Relaxed surfaces of CaAg4Al2 (I4/mmm)

Miller indices refer to the conventional cell with roughly a = 7.0 Å, c = 5.5 Å. A slab's termination, or an adsorbate's site, needn't be the most stable one. Unless it was free, the lattice is the bulk crystal's, which may come from another functional.

A (110) slab (8 Ag, 4 Al and 2 Ca atoms), relaxed in r2SCAN with the first 7 atoms held:
14
Lattice="5.4308 0 0 2.7154 4.8862 0 0 0 22.8435" pbc="T T F"
Ca 0 0 6.102
Ag 2.715 1.939 6.281
Ag 5.431 2.947 6.281
Ag 2.715 0 8.209
Al 1.358 2.443 8.703
Al 4.073 2.443 8.703
Ag 0 0 9.197
Ca 2.715 0 11.233
Ag 5.431 1.885 11.184
Ag 2.715 3.001 11.184
Ag 0 0 13.451
Al 1.358 2.443 13.51
Al 4.073 2.443 13.51
Ag 2.715 0 14.15

A (110) slab with CO2H added as an adsorbate (8 Ag, 4 Al, 1 C, 2 Ca, 1 H and 2 O atoms), relaxed in r2SCAN with the first 7 atoms held:
18
Lattice="5.4308 0 0 2.7154 4.8862 0 0 0 22.8435" pbc="T T F"
Ag 2.715 0 6.258
Ag 0 0 6.946
Al 1.358 2.443 6.868
Al 4.073 2.443 6.868
Ca 2.715 0 9.197
Ag 5.431 1.949 9.197
Ag 2.715 2.937 9.197
Ag 2.714 4.843 11.374
Al 1.359 2.357 11.532
Al 4.066 2.357 11.561
Ag 5.428 4.7 12.171
Ag 2.713 1.869 13.871
Ag 5.391 2.615 13.931
Ca 2.612 4.684 14.879
C 6.375 2.152 15.847
O 6.907 3.266 16.522
O 0.797 1.14 16.556
H 7.095 2.997 17.44

A (110) slab with CO2H added as an adsorbate (8 Ag, 4 Al, 1 C, 2 Ca, 1 H and 2 O atoms), relaxed in r2SCAN with the first 7 atoms held:
18
Lattice="5.4308 0 0 2.7154 4.8862 0 0 0 22.8435" pbc="T T F"
Ag 2.715 0 6.258
Ag 0 0 6.946
Al 1.358 2.443 6.868
Al 4.073 2.443 6.868
Ca 2.715 0 9.197
Ag 5.431 1.949 9.197
Ag 2.715 2.937 9.197
Ag 5.428 0.039 11.373
Al 4.074 2.515 11.533
Al 6.786 2.515 11.566
Ag 2.71 0.149 12.166
Ag 2.683 2.234 13.93
Ag 5.437 2.983 13.882
Ca 5.279 0.187 14.892
C 3.79 2.407 15.831
O 4.267 1.488 16.524
O 3.56 3.605 16.538
H 3.888 3.498 17.447

A (110) slab with CO2H added as an adsorbate (8 Ag, 4 Al, 1 C, 2 Ca, 1 H and 2 O atoms), relaxed in r2SCAN with the first 7 atoms held:
18
Lattice="5.4308 0 0 2.7154 4.8862 0 0 0 22.8435" pbc="T T F"
Ag 2.715 0 6.258
Ag 0 0 6.946
Al 1.358 2.443 6.868
Al 4.073 2.443 6.868
Ca 2.715 0 9.197
Ag 5.431 1.949 9.197
Ag 2.715 2.937 9.197
Ag 2.716 4.86 11.292
Al 4.098 2.45 11.604
Al 6.768 2.445 11.612
Ag 2.716 0.034 12.063
Ag 2.73 2.056 13.872
Ag 5.45 3.009 13.997
Ca 0.037 0.016 14.688
C 5.31 4.223 15.821
O 4.303 4.641 16.404
O 6.513 4.554 16.445
H 3.589 0.222 17.221

A (110) slab with CO2H added as an adsorbate (8 Ag, 4 Al, 1 C, 2 Ca, 1 H and 2 O atoms), relaxed in r2SCAN with the first 7 atoms held:
18
Lattice="5.4308 0 0 2.7154 4.8862 0 0 0 22.8435" pbc="T T F"
Ag 2.715 0 6.258
Ag 0 0 6.946
Al 1.358 2.443 6.868
Al 4.073 2.443 6.868
Ca 2.715 0 9.197
Ag 5.431 1.949 9.197
Ag 2.715 2.937 9.197
Ag 0.002 0.001 11.398
Al 1.358 2.443 11.515
Al 4.073 2.444 11.515
Ag 2.718 0 12.205
Ag 2.715 2.208 13.862
Ag 5.43 2.677 13.86
Ca 0.065 0 15.413
O 1.851 0.006 16.64
O 6.754 4.878 17.062
C 5.554 4.883 17.411
H 5.345 4.881 18.494

A (110) slab (8 Ag, 4 Al and 2 Ca atoms), relaxed in r2SCAN with the first 7 atoms held:
14
Lattice="5.4308 0 0 2.7154 4.8862 0 0 0 22.8435" pbc="T T F"
Ag 2.715 0 6.258
Ag 0 0 6.946
Al 1.358 2.443 6.868
Al 4.073 2.443 6.868
Ca 2.715 0 9.197
Ag 5.431 1.949 9.197
Ag 2.715 2.937 9.197
Ag 0 0.001 11.262
Al 4.072 2.443 11.619
Al 6.788 2.444 11.62
Ag 2.715 0 12.155
Ag 2.714 1.943 14.068
Ag 5.429 2.942 14.067
Ca 0 0 14.334
